Relaxed structures: amorphous Co63Fe27Nb10

A learned potential made each cell by melting and quenching, and DFT then relaxed it at 0 K.

A cell of the glass, with its volume free (Co62Fe27Nb10), relaxed in r2SCAN:
99
Lattice="10.5771 0 0 0 10.5771 0 0 0 10.5771" pbc="T T T"
Nb 2.336 1.918 0.086
Co 4.89 2.046 0.141
Co 0.09 10.079 0.1
Co 4.231 10.306 0.218
Fe 3.807 7.881 0.286
Co 5.97 6.708 0.623
Co 1.329 8.031 0.711
Co 6.717 0.491 0.773
Co 2.469 5.784 0.874
Co 9.566 7.995 0.931
Co 7.987 2.939 1
Co 1.28 3.878 1.095
Co 10.511 1.534 1.239
Co 6.045 4.478 1.42
Nb 8.418 5.658 1.376
Co 2.102 10.229 1.364
Fe 7.156 8.54 1.648
Co 3.72 3.495 1.839
Co 8.958 10.197 1.776
Co 4.369 6.056 2.166
Co 4.771 8.939 2.238
Fe 5.842 2.352 2.291
Co 4.077 0.84 2.382
Co 2.664 7.606 2.5
Nb 0.371 6.399 2.613
Co 1.863 1.921 2.674
Nb 10.164 3.573 2.751
Fe 8.35 1.633 2.914
Co 0.28 8.979 2.935
Co 6.588 0.116 3.096
Co 8.702 7.734 3.147
Co 2.277 4.674 3.242
Co 7.472 3.824 3.265
Fe 6.549 6.258 3.384
Fe 2.481 9.676 3.58
Co 10.574 0.832 3.722
Co 5.014 4.474 3.825
Co 8.834 5.574 4.075
Co 6.454 8.548 4.085
Fe 8.69 9.83 4.155
Fe 3.558 2.614 4.278
Fe 4.27 7.512 4.305
Fe 4.672 10.263 4.463
Fe 5.893 1.954 4.639
Co 1.238 2.986 4.82
Fe 1.867 7.314 4.822
Fe 0.482 5.146 4.956
Co 2.223 0.824 5.091
Co 9.42 3.338 5.129
Co 10.1 7.456 5.144
Co 8.095 1.425 5.311
Co 2.945 5.075 5.412
Fe 0.58 9.555 5.413
Co 7.712 7.258 5.495
Nb 7.12 4.247 5.647
Fe 5.219 5.882 6.008
Fe 3.123 9.254 5.956
Co 6.552 10.382 6.007
Co 4.661 3.477 6.166
Fe 5.485 8.312 6.304
Nb 10.401 1.353 6.352
Co 9.181 5.402 6.438
Co 8.867 9.6 6.386
Co 4.331 0.878 6.548
Co 3.39 7.096 6.831
Co 6.388 2.084 7.059
Nb 2.373 2.712 7.116
Nb 1.052 5.926 7.304
Co 1.906 0.089 7.386
Co 0.076 3.675 7.367
Co 1.411 8.379 7.389
Co 7.189 6.329 7.54
Fe 9.327 7.625 7.464
Co 8.418 3.2 7.724
Co 3.579 4.978 7.786
Co 8.158 0.749 7.867
Fe 7.104 8.803 7.945
Co 5.944 4.43 7.97
Co 4.176 9.046 8.302
Fe 10.253 9.961 8.275
Co 4.529 2.67 8.48
Fe 5.165 6.855 8.691
Fe 5.899 0.339 8.779
Co 3.483 0.709 8.848
Co 9.348 5.529 8.781
Co 0.527 1.561 8.898
Co 1.708 4.181 9.202
Fe 2.482 6.848 9.207
Co 10.566 7.885 9.346
Fe 6.851 2.556 9.487
Co 2.072 9.474 9.539
Fe 7.253 4.904 9.771
Co 7.886 7.208 9.758
Co 8.864 1.117 10.04
Fe 8.276 9.485 9.982
Nb 9.875 3.458 10.105
Nb 4.337 4.688 10.171
Co 5.954 8.857 10.172
Fe 0.325 5.885 10.5

A cell of the glass, with its volume free (Co64Fe27Nb10), relaxed in r2SCAN:
101
Lattice="10.6417 0 0 0 10.6417 0 0 0 10.6417" pbc="T T T"
Co 9.302 6.48 0.033
Fe 10.425 8.883 0.005
Co 2.415 2.496 0.15
Co 9.05 2.938 0.283
Co 5.25 5.01 0.415
Co 3.945 9.375 0.418
Co 0.527 3.975 0.662
Fe 8.317 10.471 0.711
Co 2.851 4.781 0.921
Nb 0.29 1.117 1.087
Co 4.099 7.163 1.142
Co 4.644 2.701 1.266
Fe 3.053 0.67 1.428
Fe 6.724 6.503 1.44
Co 1.767 9.194 1.433
Co 6.115 8.773 1.593
Fe 5.635 0.514 1.691
Co 6.99 3.958 1.691
Fe 8.608 8.033 1.768
Co 0.248 7.358 1.855
Fe 7.863 1.828 2.044
Co 8.946 5.406 2.19
Fe 10.06 3.128 2.557
Fe 4.548 4.913 2.648
Co 0.76 5.146 2.572
Fe 10.337 9.566 2.557
Nb 2.344 2.949 2.783
Co 3.656 9.32 2.823
Nb 2.517 6.691 2.982
Fe 7.673 10.016 2.979
Co 1.628 0.455 3.35
Fe 5.822 2.761 3.347
Co 5.184 7.345 3.271
Co 9.675 0.952 3.499
Co 4.114 1.129 3.523
Co 7.509 7.813 3.837
Nb 6.684 5.292 3.945
Fe 8.433 3.183 4.147
Nb 9.953 7.013 4.119
Co 1.371 8.676 4.104
Co 5.545 9.677 4.141
Co 7.068 1.103 4.353
Co 10.34 4.631 4.623
Co 2.079 4.445 4.705
Co 0.423 2.38 4.766
Fe 9.281 9.583 4.775
Co 4.165 5.845 4.904
Co 3.711 8.08 4.925
Fe 4.321 3.519 4.985
Co 3.078 10.321 5.081
Co 0.693 10.515 5.509
Fe 5.032 1.104 5.748
Co 2.588 2.008 5.675
Fe 6.687 3.213 5.679
Fe 1.842 6.57 5.667
Co 6.085 7.451 5.71
Co 9.057 1.179 5.761
Co 8.155 5.395 5.841
Co 7.15 9.891 5.931
Fe 8.414 7.825 6.246
Co 0.164 8.287 6.322
Co 9.318 3.435 6.532
Co 5.797 5.192 6.503
Co 4.826 9.406 6.479
Fe 10.2 5.999 6.699
Co 2.486 8.602 6.836
Fe 0.979 3.982 6.874
Fe 7.27 1.495 7.13
Nb 3.373 4.651 7.208
Nb 0.463 1.419 7.35
Fe 4.439 7.13 7.43
Fe 9.218 9.906 7.352
Co 2.981 0.194 7.467
Co 5.116 2.798 7.554
Co 7.411 3.902 7.887
Co 5.473 0.359 8.033
Co 1.535 6.478 8.036
Co 6.556 8.783 8.019
Nb 7.638 6.5 8.212
Co 0.857 9.519 8.224
Co 2.63 2.299 8.309
Co 10.061 7.584 8.606
Co 8.878 2.239 8.651
Co 5.555 5.062 8.769
Co 4.068 9.156 8.797
Co 7.704 0.07 8.912
Nb 9.993 4.709 8.951
Co 1.871 4.378 9.324
Fe 9.943 0.282 9.518
Co 0.488 2.422 9.511
Fe 3.53 6.226 9.61
Co 4.114 3.548 9.664
Co 1.918 0.185 9.834
Co 4.175 1.027 9.834
Co 2.08 8.223 9.773
Co 5.697 7.396 9.915
Nb 6.52 2.263 10.017
Co 7.924 8.392 10.121
Fe 7.576 4.832 10.234
Co 6.002 9.988 10.181
Co 1.095 6.317 10.634

A cell of the glass, with its volume free (Co62Fe27Nb10), relaxed in r2SCAN:
99
Lattice="10.5729 0 0 0 10.5729 0 0 0 10.5729" pbc="T T T"
Nb 7.51 4.641 0.149
Fe 9.857 6.137 0.139
Co 6.671 1.845 0.291
Co 3.213 4.639 0.302
Fe 5.153 5.738 0.305
Co 7.135 7.169 0.522
Co 1.848 2.834 0.656
Fe 0.127 1.098 0.795
Co 10.011 3.687 0.815
Nb 9.231 8.863 0.838
Fe 1.519 9.586 1.002
Co 6.676 9.691 1.018
Fe 2.899 7.319 1.08
Co 4.057 9.804 1.276
Co 4.333 1.542 1.379
Co 8.548 0.966 1.463
Co 5.469 3.583 1.935
Nb 1.192 5.155 1.97
Fe 5.088 7.613 2.002
Co 8.003 3.302 2.097
Co 8.943 6.019 2.238
Fe 0.63 7.713 2.207
Fe 2.18 0.911 2.31
Co 3.926 5.546 2.422
Co 6.5 5.556 2.519
Co 6.373 1.363 2.587
Co 3.125 3.299 2.552
Co 7.321 7.829 2.722
Co 0.581 2.58 2.763
Co 0.048 10.301 2.873
Fe 2.739 9.055 3.12
Co 5.672 9.46 3.218
Co 8.005 10.124 3.155
Co 4.023 0.396 3.608
Co 9.311 8.23 3.643
Co 9.573 4.103 3.686
Co 8.583 1.74 3.789
Fe 2.68 6.834 3.886
Fe 0.002 6.302 4.067
Co 4.825 2.519 4.152
Co 6.922 3.534 4.151
Fe 5.531 7.019 4.347
Co 4.652 4.787 4.431
Co 2.554 2.199 4.506
Co 0.827 8.531 4.517
Nb 7.939 6.02 4.702
Co 1.688 0.109 4.776
Co 6.155 0.613 4.768
Nb 1.829 4.51 4.823
Fe 7.403 8.955 5.099
Co 9.611 10.191 5.105
Nb 0.021 2.029 5.206
Co 4.948 9.036 5.438
Co 2.788 8.806 5.833
Co 3.955 0.888 5.91
Co 7.95 0.955 5.989
Co 1.277 6.87 6.017
Co 10.213 5.112 6.075
Nb 8.368 3.388 6.284
Co 3.656 3.467 6.336
Co 6.097 4.984 6.301
Fe 9.546 7.741 6.278
Fe 5.859 2.495 6.363
Nb 3.967 6.395 6.451
Fe 0.591 9.776 6.749
Co 6.663 7.621 6.795
Co 5.955 10.34 7.128
Fe 1.844 1.508 7.17
Co 8.162 5.711 7.216
Co 0.507 3.445 7.371
Co 8.411 9.702 7.358
Co 2.085 5.176 7.46
Fe 9.677 1.328 7.685
Fe 3.176 10.218 7.753
Fe 1.817 7.975 7.957
Co 4.592 8.37 7.956
Co 4.383 1.831 8.098
Co 7.194 1.507 8.246
Co 0.026 6.262 8.162
Co 4.503 4.551 8.345
Fe 6.734 3.772 8.49
Fe 5.952 6.385 8.666
Co 9.737 8.422 8.705
Fe 2.603 3.248 8.82
Fe 9.366 4.259 8.796
Co 8.297 6.716 9.144
Co 7.015 8.696 9.074
Fe 3.25 6.45 9.243
Nb 0.626 10.254 9.224
Co 0.443 2.33 9.39
Nb 5.315 0.071 9.621
Co 8.358 10.561 9.734
Co 1.045 4.799 9.751
Co 2.994 9.022 9.795
Co 8.724 2.299 9.955
Fe 2.76 0.973 10.114
Fe 4.803 3.002 10.158
Co 1 7.59 10.217
Co 5.037 8.078 10.293

A cell of the glass, with its volume free (Co64Fe27Nb10), relaxed in r2SCAN:
101
Lattice="10.6484 0 0 0 10.6484 0 0 0 10.6484" pbc="T T T"
Co 7.627 6.447 0.056
Nb 9.705 4.924 0.223
Co 7.006 4.192 0.447
Co 0.233 9.813 0.414
Co 8.5 10.342 0.441
Fe 4.361 4.067 0.601
Co 5.932 9.838 0.553
Co 9.454 7.867 0.83
Nb 10.269 1.771 1.13
Nb 6.536 1.551 1.152
Co 1.679 3.671 1.308
Co 3.306 1.916 1.586
Co 7.277 8.226 1.565
Co 2.965 5.741 1.766
Co 5.62 5.879 1.76
Co 0.616 6.148 1.777
Co 2.375 8.065 1.763
Co 8.421 3.158 1.891
Fe 4.794 8.158 1.861
Co 4.246 10.481 2.029
Fe 1.568 0.025 2.1
Co 8.055 5.853 2.453
Co 0.225 8.431 2.617
Fe 9.366 10.393 2.571
Fe 6.188 3.659 2.662
Fe 10.331 4.123 2.718
Co 6.899 10.071 3.027
Co 3.903 3.798 3.24
Fe 1.356 2.341 3.346
Co 5.137 1.401 3.541
Co 6.39 7.464 3.501
Fe 7.502 1.638 3.622
Co 4.03 6.693 3.647
Co 9.758 1.95 3.72
Fe 1.795 4.653 3.767
Fe 8.795 8.274 3.753
Fe 2.374 9.052 3.844
Co 1.726 6.885 3.86
Fe 2.901 0.73 4
Co 8.241 4.112 4.079
Co 10.095 6.123 4.064
Co 5.915 5.239 4.331
Co 0.474 10.461 4.318
Nb 4.742 9.433 4.354
Co 7.885 6.487 5.016
Fe 8.823 10.54 5.099
Co 0.314 8.267 5.211
Fe 10.491 3.943 5.273
Nb 5.781 2.951 5.373
Co 7.039 8.785 5.403
Fe 2.527 2.732 5.508
Co 6.535 0.45 5.6
Co 8.496 2.328 5.699
Fe 5.374 7.095 5.669
Co 4.132 0.927 5.913
Co 0.282 1.679 5.855
Nb 3.672 5.091 5.856
Co 2.891 7.717 5.906
Co 1.169 5.83 5.96
Fe 2.239 10.026 6.212
Co 7.865 4.533 6.304
Fe 9.568 6.114 6.633
Co 9.026 8.395 6.582
Co 4.873 9.255 6.796
Co 10.583 10.227 6.858
Co 5.785 4.726 7.292
Co 8.681 0.835 7.448
Fe 4.114 2.722 7.544
Co 0.629 7.901 7.529
Co 1.763 3.83 7.564
Co 7.25 9.667 7.564
Co 7.156 2.621 7.665
Fe 9.756 3.185 7.655
Nb 7.056 7.064 7.731
Co 5.627 0.862 7.782
Co 4.593 6.935 7.838
Co 1.432 1.538 7.876
Fe 2.291 6.282 7.991
Fe 3.387 0.291 8.257
Co 2.963 8.56 8.257
Co 0.138 5.317 8.431
Co 3.886 4.741 8.702
Co 8.073 4.747 8.701
Co 1.192 9.924 8.81
Co 9.438 9.347 8.926
Fe 9.277 7.013 9.035
Co 5.281 9.297 9.056
Co 10.14 0.946 9.266
Co 7.196 0.534 9.424
Co 5.762 3.075 9.418
Co 5.855 5.54 9.587
Co 3.003 2.824 9.672
Fe 0.561 3.101 9.66
Co 7.406 8.582 9.81
Fe 8.448 2.55 9.887
Co 1.945 5.081 10.133
Nb 0.98 7.492 10.114
Fe 4.623 1.115 10.17
Nb 3.919 6.865 10.294
Fe 1.802 1.064 10.415
Nb 3.13 9.58 10.63
